Relaxed structures: amorphous SiO2/HfO2 with an oxide layer of 75% Na and 25% Nb

Each slab has the added oxide between SiO2 below and HfO2 above. Learned potentials melted, quenched and relaxed it. DFT then relaxed only its middle, for up to 12 steps.

A slab (Hf24Na6Nb2O104Si24), relaxed in r2SCAN:
160
Lattice="10.5 0 0 0 10.5 0 0 0 29" pbc="T T F"
O 0.204 5.249 5.448
O 2.096 7.242 5.581
O 9.776 2.42 5.702
O 7.091 1.838 5.848
O 10 7.893 5.803
O 7.37 8.236 5.786
O 4.869 7.239 5.917
O 8.949 10.359 5.912
Si 0.604 6.722 6.068
Si 8.625 1.405 6.334
Si 10.411 3.842 6.285
Si 3.409 7.758 6.426
Si 8.78 8.806 6.385
O 4.255 3.054 6.453
O 3.461 9.398 6.45
Si 6.324 7.329 6.638
Si 5.748 2.313 6.736
O 7.015 5.874 6.828
O 1.421 3.504 6.867
O 9.135 4.276 7.197
O 5.224 0.851 7.257
O 2.651 1.291 7.444
Si 2.862 2.906 7.374
Si 3.783 0.12 7.481
O 6.499 3.457 7.607
Si 7.624 4.631 7.652
O 0.657 6.54 7.686
O 3.221 7.095 7.904
O 8.755 1.414 7.977
O 8.639 8.682 8.033
O 6.136 8.044 8.102
Si 1.826 6.92 8.727
O 3.176 3.6 8.833
O 3.758 9.966 8.942
Si 7.291 8.768 8.992
O 7.843 4.937 9.215
O 7.026 10.352 9.24
Si 8.127 1.062 9.422
O 1.682 8.302 9.541
O 1.795 5.712 9.782
O 7.31 2.345 9.951
Si 2.6 9.577 10.031
Si 2.514 4.303 10.124
O 1.506 0.279 10.158
O 9.376 0.763 10.407
Si 7.583 3.866 10.437
O 7.471 8.003 10.396
O 1.339 3.476 10.879
Si 0.247 0.383 11.181
O 3.677 4.631 11.181
O 6.337 4.324 11.342
O 8.872 3.852 11.412
O 3.389 9.306 11.396
Na 0.007 5.843 11.758
O 0.037 9.472 11.888
Si 7.385 7.918 12.03
O 0.706 1.42 12.359
Si 1.169 2.964 12.439
O 6.463 6.66 12.492
O 8.902 7.616 12.563
O 6.649 9.25 12.594
Si 3.438 4.567 12.783
Si 6.377 5.069 12.787
Hf 4.659 9.54 12.891
O 2.657 3.154 13.094
Si 8.864 3.457 13.059
O 0.01 3.816 13.2
O 2.328 5.654 13.202
Si 10.101 8.612 13.193
O 4.908 4.717 13.479
O 0.904 7.668 13.473
O 8.586 2.028 13.6
O 7.713 4.573 13.582
O 4.329 0.593 13.94
O 4.261 8.215 14.18
Si 1.506 6.449 14.43
O 9.544 9.399 14.431
Na 7.707 0.267 14.556
Na 0.246 0.786 14.927
O 0.309 5.836 15.229
O 2.751 6.659 15.485
Hf 3.718 0.936 15.843
O 2.119 2.126 15.794
Na 9.339 7.506 15.761
Na 3.873 4.372 15.87
O 5.627 6.507 15.902
Nb 4.267 7.778 16.044
O 2.095 9.837 16.003
O 5.038 2.413 16.321
O 5.024 9.568 16.358
O 8.001 0.32 17.373
Na 1.194 6.074 17.378
O 0.278 0.66 17.487
O 0.169 8.11 17.5
O 7.71 4.312 17.586
O 7.886 7.794 17.565
O 2.925 8.046 17.601
Hf 1.486 2.362 17.719
O 2.376 4.176 17.651
Hf 6.647 6.106 17.718
Nb 1.371 9.496 17.696
O 2.975 0.856 17.858
Hf 6.149 2.846 17.963
O 5.125 4.742 18.074
Hf 6.432 9.544 18.054
O 5.316 7.577 18.161
O 5.717 0.894 18.28
O 10.112 2.82 18.585
Hf 9.122 0.813 18.867
O 9.977 5.979 19.027
Hf 9.206 7.876 19.159
Hf 3.49 4.284 19.256
Hf 8.923 4.323 19.263
O 10.135 9.639 19.337
Hf 3.741 7.947 19.413
Hf 4.084 0.878 19.527
O 4.824 2.748 19.505
O 7.679 2.509 19.558
O 7.452 6.026 19.626
O 2.307 9.481 19.593
O 4.905 9.56 19.557
O 2.31 2.535 19.665
O 2.814 6.119 19.705
O 7.649 9.486 19.66
O 0.547 0.812 21.271
O 5.795 0.81 21.273
O 0.546 4.31 21.269
O 5.795 4.311 21.274
O 0.545 7.816 21.271
O 5.796 7.81 21.27
O 3.074 0.815 21.466
O 8.324 0.808 21.471
O 3.074 4.314 21.468
O 8.322 4.307 21.468
O 3.073 7.816 21.463
O 8.323 7.812 21.469
Hf 1.96 2.564 21.754
Hf 7.208 2.558 21.757
Hf 1.96 6.065 21.751
Hf 7.209 6.059 21.756
Hf 1.957 9.565 21.752
Hf 7.209 9.56 21.757
Hf 4.543 0.812 22.857
Hf 9.797 0.809 22.859
Hf 4.545 4.312 22.859
Hf 9.796 4.309 22.855
Hf 4.543 7.813 22.854
Hf 9.796 7.812 22.857
O 0.591 2.563 23.227
O 5.84 2.56 23.231
O 0.592 6.064 23.224
O 5.842 6.064 23.23
O 0.587 9.565 23.227
O 5.834 9.56 23.225
O 3.398 2.564 23.283
O 8.649 2.561 23.285
O 3.399 6.065 23.278
O 8.651 6.059 23.279
O 3.393 9.564 23.282
O 8.645 9.561 23.29

A slab (Hf24Na6Nb2O104Si24), relaxed in r2SCAN:
160
Lattice="10.5 0 0 0 10.5 0 0 0 29" pbc="T T F"
O 7.592 0.254 5.421
O 5.003 0.852 5.412
O 8.409 8.034 5.426
O 10.147 10.115 5.647
O 2.281 0.068 5.698
O 7.334 5.437 5.799
O 4.732 4.597 5.861
Si 8.635 9.6 5.949
O 6.743 2.852 5.967
Si 6.46 1.243 6.082
O 2.041 4.934 6.135
Si 3.574 0.929 6.21
O 3.147 2.494 6.165
O 9.927 5.965 6.232
Si 8.407 6.592 6.257
Si 6.264 4.363 6.417
Si 3.355 4.049 6.55
Si 0.918 10.482 6.596
Si 0.693 5.272 7.003
O 0.814 1.424 7.318
O 8.428 9.501 7.558
O 3.861 0.274 7.686
O 6.341 0.931 7.674
O 0.218 3.897 7.667
O 7.872 6.981 7.749
O 0.94 9.397 7.8
O 5.873 8.886 7.865
O 6.105 4.55 8.048
O 3.555 4.084 8.175
O 1.153 6.205 8.23
Si 7.405 8.448 8.254
Si 5.293 10.36 8.326
Si 0.314 2.493 8.409
O 9.287 2.164 8.802
Si 4.897 4.13 9.089
Si 1.014 9.238 9.366
O 2.61 9.24 9.66
O 1.204 2.387 9.769
O 5.23 0.05 9.906
O 5.148 2.731 9.895
Si 1.046 6.464 9.855
O 0.25 7.915 9.873
O 7.473 8.44 9.882
O 0.284 10.445 10.115
O 7.289 1.149 10.24
Si 8.514 2.149 10.229
O 4.831 5.264 10.228
Na 8.624 5.846 10.383
O 2.498 6.871 10.554
O 4.883 8.12 10.589
O 7.911 3.613 10.743
Si 5.661 1.41 10.795
O 0.319 5.411 10.757
Si 3.293 8.272 10.759
Si 0.645 1.314 10.863
Si 6.422 8.201 11.102
O 9.677 1.809 11.393
O 6.649 6.651 11.557
Si 5.263 5.734 11.735
O 4.257 1.105 11.815
O 1.66 1.039 12.067
O 3.025 9.131 12.137
Si 7.165 3.46 12.211
O 6.4 2.039 12.272
O 6.744 9.12 12.407
Si 3.063 0.255 12.476
O 5.952 4.466 12.492
O 4.074 6.24 12.627
Na 1.759 5.563 12.714
Na 4.206 3.092 13.104
O 8.363 3.678 13.27
Na 9.329 1.536 13.812
Na 3.61 7.887 14.009
O 3.086 0.291 14.058
Nb 6.911 9.234 14.361
O 7.078 0.527 14.818
Si 8.491 4.111 14.861
O 8.549 5.711 14.988
O 5.443 8.582 15.038
O 4.504 3.246 15.294
O 9.841 3.368 15.334
O 2.039 5.301 15.281
O 8.224 8.215 15.254
O 7.229 3.483 15.573
O 2.257 8.557 15.69
Hf 5.942 2.01 15.852
O 1.936 2.172 15.921
Hf 2.513 0.128 15.982
Si 8.72 6.877 16.126
O 4.493 0.614 16.347
Hf 3.025 3.933 16.428
O 10.267 7.023 16.486
O 0.223 0.391 16.59
Hf 1.729 6.889 16.559
Hf 0.224 2.586 16.96
Na 5.53 7.53 17.114
O 3.541 5.763 17.321
O 7.802 6.567 17.429
O 6.2 2.14 17.788
O 8.906 2.077 17.851
O 1.361 3.94 17.885
O 8.185 9.794 17.901
O 2.823 10.121 17.917
O 3.599 2.565 18.09
Nb 9.785 0.144 18.266
Hf 4.632 0.725 18.463
O 1.94 7.374 18.52
O 5.504 9.359 18.532
O 0.673 1.606 18.883
O 5.537 6.201 19.143
O 0.199 9.361 19.214
Hf 3.528 6.172 19.305
Hf 7.534 2.347 19.36
Hf 7.425 6.12 19.421
Hf 2.23 2.661 19.512
Hf 2.154 9.249 19.544
Hf 7.099 9.627 19.621
O 8.111 4.266 19.843
O 6.096 0.947 19.916
O 8.641 0.722 20.025
O 8.125 7.862 20.05
O 3.198 0.807 20.056
O 3.199 4.383 20.095
O 3.596 7.992 20.178
O 2.038 2.587 21.71
O 7.287 2.59 21.721
O 2.036 6.091 21.715
O 7.283 6.092 21.727
O 2.034 9.582 21.71
O 7.282 9.585 21.723
O 4.567 2.586 21.912
O 9.814 2.588 21.916
O 4.566 6.086 21.909
O 9.812 6.088 21.915
O 4.563 9.583 21.917
O 9.81 9.583 21.919
Hf 3.454 0.834 22.194
Hf 8.702 0.835 22.205
Hf 3.452 4.335 22.193
Hf 8.7 4.336 22.208
Hf 3.449 7.834 22.196
Hf 8.696 7.836 22.21
Hf 0.792 2.584 23.299
Hf 6.037 2.584 23.305
Hf 0.787 6.084 23.301
Hf 6.031 6.085 23.308
Hf 0.79 9.582 23.3
Hf 6.035 9.583 23.308
O 2.085 0.832 23.664
O 4.89 0.836 23.728
O 7.332 0.837 23.676
O 10.145 0.836 23.728
O 2.085 4.331 23.668
O 4.888 4.338 23.725
O 7.332 4.332 23.683
O 10.144 4.338 23.73
O 2.085 7.837 23.674
O 4.888 7.832 23.728
O 7.332 7.84 23.688
O 10.143 7.832 23.732

A slab (Hf24Na6Nb2O104Si24), relaxed in r2SCAN:
160
Lattice="10.5 0 0 0 10.5 0 0 0 29" pbc="T T F"
O 1.678 7.81 5.387
O 2.26 10.498 5.619
O 1.025 2.388 5.829
O 1.518 5.007 5.884
O 9.948 6.637 5.852
O 4.038 8.484 6.039
Si 2.509 8.99 6.145
O 7.526 5.428 6.158
Si 1.042 6.544 6.168
Si 2.102 1.363 6.495
O 3.497 2.172 6.484
O 5.216 6.1 6.519
O 5.687 0.768 6.644
O 5.747 3.474 6.559
Si 0.705 3.779 6.604
O 9.637 4.157 6.577
Si 9.001 5.64 6.706
Si 6.244 4.941 7.005
Si 4.938 7.596 7.047
Si 4.978 2.168 7.099
O 6.199 8.6 7.319
O 2.074 9.091 7.697
O 1.365 6.654 7.767
Si 6.011 10.142 7.786
O 1.629 1.094 8.043
O 0.963 3.523 8.206
O 8.922 6.267 8.198
O 4.189 7.248 8.415
O 7.383 0.137 8.454
O 9.574 1.588 8.503
O 6.573 4.87 8.612
O 4.911 2.234 8.742
Si 1.471 7.997 8.693
Si 0.591 2.062 8.846
O 4.709 10.22 8.812
O 10.448 8.305 9.12
Si 8.236 1.189 9.322
Si 8.999 7.537 9.296
O 7.474 2.595 9.434
O 7.72 8.323 9.539
Si 4.696 0.969 9.868
Si 6.864 3.971 9.931
Si 3.767 7.102 9.936
Na 10.391 4.764 9.966
O 2.251 7.66 10.046
O 3.746 5.515 10.161
O 0.846 2.275 10.401
O 8.542 0.599 10.794
O 3.361 0.865 10.764
O 9.407 6.72 10.765
O 5.936 0.875 10.927
O 5.576 3.797 10.902
O 8.086 4.549 10.889
O 4.485 7.819 11.205
Si 4.204 4.519 11.343
O 6.663 6.551 11.302
O 2.997 3.535 11.582
Si 8.168 6.049 11.571
Si 1.465 2.991 11.792
Si 7.255 0.614 11.854
Na 0.78 7.705 11.855
O 1.636 9.668 12.072
Si 2.638 0.373 12.191
O 0.421 4.095 12.18
Si 5.391 6.914 12.182
Na 10.219 0.381 12.433
O 7.209 9.549 12.428
O 4.585 5.541 12.607
O 1.659 1.655 12.695
O 7.657 1.616 12.992
Na 8.858 3.557 13.014
O 8.416 6.123 13.15
O 3.787 0.314 13.361
O 5.852 7.609 13.576
Si 6.801 8.914 13.825
O 3.501 3.073 14.514
O 7.129 4.285 14.694
O 7.998 8.378 14.902
O 6.328 9.998 14.924
Nb 3.698 1.393 14.996
Na 4.613 4.827 15.001
Nb 7.574 5.975 15.002
Na 7.21 2.058 15.162
O 2.25 0.861 16.009
O 5.272 1.404 16.042
Si 7.61 9.694 15.951
O 8.723 0.323 16.053
O 9.04 5.954 16.069
O 6.075 6.405 16.113
O 7.085 9.449 17.464
O 0.336 2.065 17.768
O 3.828 4.796 17.782
O 0.48 7.253 17.845
O 3.776 7.286 17.831
O 7.362 1.869 17.868
O 3.749 2.107 17.912
O 0.505 4.759 17.893
O 0.36 10.038 17.884
O 3.861 10.079 17.893
Hf 9.25 0.914 18.04
Hf 5.43 0.994 18.048
O 7.378 4.961 18.013
Hf 2.073 0.859 18.061
Hf 9.346 5.925 18.076
Hf 5.467 6.004 18.051
Hf 2.136 6.137 18.297
O 8.892 7.589 19.171
O 5.778 7.559 19.313
Hf 0.366 8.696 19.314
Hf 3.863 8.723 19.316
Hf 0.374 3.394 19.395
Hf 7.357 3.422 19.361
Hf 3.815 3.466 19.393
Hf 7.322 8.822 19.429
O 2.059 2.298 19.648
O 9.114 2.339 19.587
O 5.584 2.372 19.577
O 2.118 7.572 19.71
O 9.017 10.125 19.721
O 9.198 4.848 19.832
O 5.522 4.866 19.815
O 2.102 10.058 19.78
O 5.67 10.129 19.769
O 2.157 4.86 19.865
O 0.36 3.707 21.494
O 3.857 3.705 21.491
O 7.359 3.705 21.492
O 0.359 8.961 21.478
O 3.859 8.955 21.479
O 7.356 8.958 21.48
O 0.358 0.986 21.675
O 3.858 0.982 21.674
O 7.358 0.982 21.678
O 0.359 6.232 21.674
O 3.859 6.229 21.685
O 7.36 6.23 21.683
Hf 2.108 5.115 21.974
Hf 5.609 5.115 21.976
Hf 9.109 5.114 21.976
Hf 2.108 10.367 21.961
Hf 5.607 10.365 21.96
Hf 9.108 10.368 21.96
Hf 0.359 2.448 23.074
Hf 3.858 2.447 23.07
Hf 7.358 2.447 23.072
Hf 0.359 7.702 23.061
Hf 3.859 7.704 23.067
Hf 7.36 7.704 23.066
O 2.11 3.741 23.446
O 5.607 3.741 23.445
O 9.107 3.74 23.448
O 2.107 8.993 23.432
O 5.606 8.995 23.433
O 9.105 8.994 23.429
O 2.108 1.298 23.492
O 5.607 1.299 23.49
O 9.108 1.299 23.494
O 2.104 6.553 23.496
O 5.609 6.554 23.499
O 9.112 6.555 23.496

A slab (Hf24Na6Nb2O104Si24), relaxed in r2SCAN:
160
Lattice="10.5 0 0 0 10.5 0 0 0 29" pbc="T T F"
O 0.426 2.668 5.396
O 3.056 2.138 5.518
O 5.72 2.302 5.461
O 8.345 2.953 5.549
O 6.562 4.777 6.027
Si 6.883 3.196 6.156
Si 4.426 1.811 6.309
Si 9.728 3.36 6.257
Si 1.737 2.535 6.352
O 10.031 4.957 6.382
O 4.343 6.039 6.351
O 3.531 8.483 6.429
O 1.696 6.511 6.53
O 4.562 0.267 6.686
Si 3.181 6.99 6.931
O 1.871 3.975 7.12
Si 5.746 5.693 7.076
Si 0.891 5.282 7.222
O 1.403 1.349 7.428
O 6.633 6.939 7.564
Si 4.098 9.515 7.552
O 4.299 2.592 7.732
O 6.863 2.815 7.751
O 9.836 2.84 7.811
O 9.449 0.381 8.286
Si 0.095 1.511 8.384
O 5.412 4.876 8.437
O 5.341 8.984 8.441
Si 5.512 3.273 8.551
O 3.284 7.019 8.566
O 7.892 8.933 8.613
O 2.936 9.624 8.704
O 0.522 5.616 8.76
Si 6.588 8.017 8.768
Si 8.407 10.278 9.353
Si 2.843 8.246 9.616
O 7.196 0.757 9.801
O 0.579 1.808 9.854
O 1.275 7.921 9.947
O 5.408 2.696 10.016
Si 0.934 6.347 10.142
O 6.509 7.092 10.079
Na 2.734 1.152 10.298
Na 9.907 3.592 10.438
O 2.277 5.654 10.745
O 9.148 9.777 10.687
Si 5.991 1.344 10.765
O 7.352 4.475 11.001
O 3.621 8.32 11.048
O 10.105 6.147 11.063
O 4.836 0.393 11.201
Si 6.574 5.921 11.187
O 5.008 5.61 11.553
Si 3.414 5.472 11.911
O 6.665 2.05 12.095
Si 9.777 9.809 12.143
O 0.8 10.434 12.052
Si 7.516 3.416 12.326
O 7.618 6.68 12.253
O 3.077 3.971 12.402
Si 9.303 6.739 12.363
O 9.048 2.961 12.537
Si 3.635 8.225 12.706
O 9.814 8.249 12.654
O 3.156 6.675 12.989
O 2.788 1.442 13.127
O 8.977 0.154 13.249
Si 1.786 0.133 13.346
O 2.614 9.26 13.409
Na 5.33 0.649 13.527
O 5.006 8.535 13.503
Si 2.482 3.008 13.565
O 6.965 4.226 13.577
O 9.488 5.844 13.652
O 0.933 3.16 13.925
Hf 9.846 1.788 14.064
O 0.849 0.462 14.591
Hf 7.569 5.893 14.589
O 3.388 3.491 14.833
O 7.073 7.83 14.807
Si 5.626 8.539 15.077
Na 0.096 4.792 15.441
Na 9.322 8.558 15.386
O 5.675 10.058 15.639
O 5.887 5.138 15.714
O 9.122 1.922 15.836
O 5.766 2.222 15.952
Nb 4.718 3.708 16.125
O 8.762 6.011 16.056
O 4.821 7.604 16.124
Hf 5.669 0.767 17.417
O 10.339 7.981 17.414
O 3.568 2.553 17.493
O 4.165 4.993 17.554
Hf 5.752 6.501 17.563
O 0.649 0.043 17.716
O 7.605 0.18 17.654
Hf 9.444 1.217 17.7
O 0.733 2.478 17.698
O 0.268 5.209 17.722
Na 2.191 6.385 17.671
O 7.33 7.801 17.809
O 3.753 10.478 17.761
O 7.33 5.186 17.952
Hf 9.119 6.441 18.034
Nb 2.187 1.257 18.249
O 5.893 2.511 18.657
O 9.017 2.682 18.935
O 4.898 7.489 18.995
O 2.131 7.987 19.114
Hf 0.381 8.935 19.101
Hf 0.419 3.926 19.183
Hf 7.617 9.203 19.215
Hf 3.882 3.836 19.265
Hf 7.322 3.802 19.307
Hf 3.791 9.038 19.291
O 5.733 10.168 19.518
O 9.165 7.85 19.63
O 9.261 10.429 19.59
O 2.279 2.454 19.682
O 2.23 4.977 19.655
O 2.132 10.446 19.74
O 5.579 4.906 19.806
O 9.201 5.078 19.754
O 0.421 3.922 21.372
O 3.923 3.922 21.369
O 7.431 3.92 21.372
O 0.42 9.174 21.361
O 3.922 9.175 21.362
O 7.426 9.169 21.364
O 0.42 1.201 21.556
O 3.925 1.2 21.558
O 7.424 1.197 21.553
O 0.419 6.448 21.564
O 3.92 6.447 21.565
O 7.423 6.446 21.565
Hf 2.171 0.086 21.842
Hf 5.673 0.083 21.846
Hf 9.172 0.08 21.842
Hf 2.168 5.333 21.855
Hf 5.671 5.335 21.856
Hf 9.171 5.329 21.859
Hf 0.42 7.921 22.948
Hf 3.919 7.922 22.948
Hf 0.421 2.665 22.952
Hf 3.924 2.669 22.951
Hf 7.424 2.662 22.951
Hf 7.422 7.92 22.951
O 2.173 3.96 23.326
O 5.671 3.961 23.326
O 9.172 3.957 23.334
O 2.168 9.214 23.314
O 5.668 9.215 23.32
O 9.171 9.212 23.32
O 2.171 1.519 23.371
O 5.676 1.519 23.374
O 9.17 1.514 23.372
O 2.168 6.772 23.379
O 5.671 6.775 23.378
O 9.169 6.771 23.381

A slab (Hf24Na6Nb2O104Si24), relaxed in r2SCAN:
160
Lattice="10.5 0 0 0 10.5 0 0 0 29" pbc="T T F"
O 8.34 2.939 5.328
O 9.342 5.638 5.568
O 2.795 9.296 5.759
O 4.373 0.968 5.916
O 0.444 3.66 5.927
O 0.24 7.899 5.892
Si 9.357 4.074 6.014
O 2.63 5.498 6.033
O 7.881 7.636 6.289
O 5.598 9.187 6.339
Si 9.432 7.019 6.435
O 2.979 3.093 6.533
O 5.832 3.13 6.457
Si 4.148 9.952 6.464
O 5.072 6.774 6.626
Si 1.552 8.604 6.631
Si 7.42 2.819 6.737
Si 1.805 4.212 6.658
Si 4.413 2.364 6.765
Si 6.339 7.835 6.903
Si 3.541 6.37 7.081
O 8.438 3.956 7.413
O 2.469 7.542 7.496
O 0.802 9.751 7.495
O 7.462 1.465 7.67
O 9.897 6.681 7.976
O 1.189 4.68 8.115
O 3.784 10.035 8.056
O 4.423 2.023 8.353
O 3.766 5.393 8.356
O 6.7 7.83 8.48
Si 0.62 0.262 8.734
O 9.77 1.144 8.721
O 1.883 1.278 8.735
Si 3.447 0.871 8.918
Si 0.252 5.694 8.976
Si 8.202 1.289 9.124
O 9.683 4.766 9.839
Na 2.506 8.133 9.76
O 7.673 2.636 9.878
O 5.844 5.75 9.901
Si 4.207 5.476 9.958
O 1.029 6.573 9.997
Si 6.648 7.162 9.973
O 0.767 9.82 10.058
O 7.983 0.146 10.259
O 3.771 0.357 10.395
O 8.131 6.833 10.544
O 3.786 4.015 10.639
O 3.624 6.622 10.871
Si 8.915 5.504 11.042
O 6.01 8.252 11.011
Si 7.296 3.04 11.402
O 7.86 4.496 11.746
Na 1.827 5.468 11.722
Si 0.611 9.814 11.673
O 5.768 2.919 11.823
Si 8.36 0.417 11.851
Si 3.543 0.351 11.992
O 9.988 0.421 12.062
Si 4.228 3.36 12.098
O 9.971 5.848 12.235
O 10.456 8.451 12.158
O 8.062 1.934 12.316
O 2.08 10.152 12.293
O 3.48 1.905 12.424
Si 6.083 8.978 12.459
O 7.448 9.844 12.604
O 4.733 9.919 12.611
Na 4.024 6.807 13.054
Si 10.241 7.176 13.123
O 3.922 4.354 13.291
O 6.205 7.905 13.676
O 1.19 6.951 13.786
Na 10.181 1.976 13.949
O 8.968 7.33 14.098
O 8.684 0.542 14.666
Na 5.085 5.168 15.07
O 3.353 6.611 15.175
Nb 7.509 7.83 15.249
Na 2.36 4.02 15.319
Si 1.837 7.003 15.326
O 0.879 2.322 15.704
O 1.401 8.431 16.018
O 6.417 9.36 15.951
O 0.997 5.844 16.092
O 6.829 6.396 16.122
Nb 7.947 0.262 16.22
O 8.821 8.807 16.332
O 6.739 1.673 16.381
O 9.519 0.603 17.485
Hf 0.387 9.176 17.509
Hf 0.713 2.202 17.554
O 1.57 0.328 17.731
O 1.932 3.866 17.676
O 4.612 3.967 17.739
O 4.476 0.463 17.811
O 9.812 3.853 17.769
O 7.048 4.036 17.839
O 4.53 7.366 17.783
Hf 5.57 9.18 17.903
Hf 0.594 5.401 17.969
O 10.198 7.289 18.002
Hf 5.849 2.317 18.1
Hf 6.018 5.782 18.228
O 7.087 10.391 18.374
O 6.99 7.742 18.453
O 1.979 8.832 19.01
Hf 3.033 0.343 19.204
Hf 3.244 3.857 19.255
Hf 8.493 3.888 19.308
O 2.137 5.765 19.269
Hf 8.637 0.589 19.411
O 2.133 2.123 19.384
Hf 8.717 7.304 19.373
Hf 3.304 7.389 19.38
O 7.332 2.185 19.495
O 7.44 5.658 19.641
O 9.592 9.228 19.671
O 4.623 2.238 19.787
O 9.872 2.159 19.78
O 9.899 5.559 19.803
O 4.675 5.654 19.806
O 4.553 9.161 19.774
O 8.686 0.411 21.445
O 8.687 3.91 21.445
O 8.688 7.409 21.445
O 3.435 0.412 21.456
O 3.435 3.91 21.455
O 3.436 7.409 21.456
O 0.713 0.405 21.646
O 0.714 3.907 21.645
O 0.714 7.407 21.643
O 5.961 7.404 21.648
O 5.961 0.405 21.65
O 5.961 3.905 21.65
Hf 4.848 2.156 21.942
Hf 10.1 2.156 21.93
Hf 4.848 5.655 21.942
Hf 10.1 5.656 21.93
Hf 4.849 9.155 21.94
Hf 10.101 9.155 21.93
Hf 2.183 0.405 23.038
Hf 7.437 0.404 23.032
Hf 2.183 3.905 23.038
Hf 7.437 3.904 23.032
Hf 2.183 7.405 23.037
Hf 7.437 7.404 23.031
O 3.477 2.159 23.414
O 8.73 2.158 23.402
O 3.477 5.656 23.413
O 8.73 5.657 23.4
O 3.478 9.158 23.412
O 8.729 9.157 23.399
O 1.036 2.155 23.458
O 6.29 2.155 23.463
O 1.036 5.657 23.459
O 6.29 5.655 23.463
O 1.036 9.154 23.46
O 6.29 9.154 23.463

A slab (Hf24Na6Nb2O104Si24), relaxed in r2SCAN:
160
Lattice="10.5 0 0 0 10.5 0 0 0 28" pbc="T T F"
O 6.88 1.986 5.075
O 9.453 3.037 5.065
O 0.9 5.006 5.169
O 8.8 5.603 5.29
O 7.811 8.13 5.31
O 8.746 0.333 5.448
O 3.539 5.602 5.466
O 6.226 5.941 5.569
O 4.389 0.881 5.728
Si 8.409 1.913 5.651
Si 9.922 4.499 5.685
O 1.839 7.519 5.679
O 4.967 3.49 5.774
Si 2.026 5.938 5.932
Si 7.684 6.596 5.912
Si 5.539 1.998 5.998
O 10.185 8.838 5.998
O 2.057 10.131 5.98
Si 4.941 5.082 6.085
Si 8.664 9.329 6.059
Si 1.22 8.806 6.422
Si 3.386 0.126 6.769
O 8.416 2.32 7.222
O 10.035 4.465 7.314
O 5.978 1.661 7.544
O 1.813 5.718 7.533
O 7.998 6.759 7.526
O 3.985 9.291 7.455
O 8.048 9.364 7.579
O 4.933 5.23 7.688
O 3.024 1.074 8.012
O 1.264 8.725 8.043
O 1.68 3.224 8.111
Si 0.859 4.606 8.228
O 5.887 7.891 8.237
Si 7.259 2.281 8.338
Si 7.469 8.053 8.378
Si 4.512 8.521 8.756
Si 2.771 2.353 8.937
O 6.736 3.734 8.933
Si 5.199 4.393 9.058
O 4.119 3.203 9.193
O 3.284 7.56 9.163
O 7.801 1.314 9.481
Si 1.878 8.331 9.451
O 0.389 4.909 9.761
O 8.043 7.874 9.86
Na 8.339 5.371 9.975
O 4.906 9.3 10.131
O 2.03 9.72 10.228
O 10.313 0.735 10.288
O 0.933 7.327 10.252
O 2.192 1.848 10.351
O 5.157 5.358 10.35
Si 8.765 0.943 10.734
Si 1.339 0.548 10.83
Si 1.144 5.859 10.891
O 2.649 5.345 11.028
O 8.242 10.049 11.339
Si 7.919 8.489 11.381
Si 4.133 5.784 11.6
Si 4.938 8.818 11.737
O 8.586 2.144 11.759
O 4.097 7.392 11.823
O 6.467 8.209 11.972
O 7.859 5.024 12.116
O 0.402 5.923 12.317
O 8.872 7.607 12.297
O 1.458 0.432 12.414
O 4.662 9.948 12.772
O 4.447 4.991 12.945
O 0.667 8.538 12.907
Nb 7.966 3.486 12.989
Si 10.242 7.242 13.083
Na 3.284 0.986 13.558
O 6.28 3.076 13.645
Si 0.812 10.006 13.626
O 9.94 0.209 14.041
Na 7.218 7.053 14.026
O 9.383 3.542 14.159
Na 6.094 0.651 14.401
O 9.967 6.788 14.574
O 1.364 2.109 14.655
Nb 4.86 4.143 14.722
Na 0.718 4.816 14.707
O 1.878 9.768 14.819
O 4.257 2.341 15.057
Hf 9.939 1.841 15.301
O 6.179 5.439 15.25
O 3.156 4.598 15.41
O 7.898 1.758 15.621
O 8.047 8.617 15.617
Hf 2.499 2.684 16.171
Hf 9.496 7.545 16.489
O 0.282 3.339 16.61
Na 4.271 7.141 16.559
O 5.71 0.22 16.821
O 0.067 0.416 16.76
O 1.034 7.712 16.846
Hf 1.74 9.745 16.829
O 5.494 3.758 16.891
O 2.949 0.818 17.085
O 8.924 5.805 17.169
O 6.406 7.309 17.192
Hf 6.849 2.044 17.282
Hf 6.909 5.401 17.281
Hf 7.071 9.182 17.379
O 8.054 3.559 17.942
O 3.232 8.859 17.932
O 8.94 8.762 18.049
O 2.655 3.255 18.052
O 7.906 0.62 18.193
O 3.33 5.923 18.237
Hf 10.018 3.946 18.358
Hf 4.427 0.14 18.465
Hf 9.78 0.177 18.627
Hf 4.27 4.125 18.617
Hf 1.955 7.205 18.655
O 5.352 2.028 18.896
O 0.049 2.086 19.015
O 5.929 5.339 19.003
O 0.618 5.637 18.971
O 0.837 9.3 18.953
O 5.783 9.3 19.011
O 4.398 0.357 20.663
O 9.647 0.355 20.66
O 9.646 3.85 20.656
O 4.397 3.855 20.664
O 4.397 7.355 20.663
O 9.645 7.353 20.656
O 1.677 0.353 20.855
O 6.927 0.359 20.858
O 1.677 3.856 20.851
O 6.926 3.857 20.857
O 1.676 7.354 20.856
O 6.926 7.358 20.863
Hf 0.562 2.104 21.137
Hf 5.811 2.107 21.147
Hf 0.564 5.603 21.138
Hf 5.814 5.607 21.148
Hf 0.564 9.104 21.139
Hf 5.815 9.108 21.146
Hf 3.15 0.354 22.247
Hf 8.401 0.357 22.246
Hf 3.148 3.854 22.247
Hf 8.402 3.854 22.244
Hf 3.15 7.353 22.248
Hf 8.404 7.355 22.247
O 4.447 2.104 22.623
O 9.699 2.105 22.616
O 4.448 5.606 22.622
O 9.7 5.603 22.613
O 4.448 9.104 22.619
O 9.7 9.1 22.615
O 2.005 2.107 22.663
O 7.256 2.108 22.671
O 2.005 5.604 22.668
O 7.258 5.605 22.674
O 2.005 9.105 22.669
O 7.258 9.111 22.673
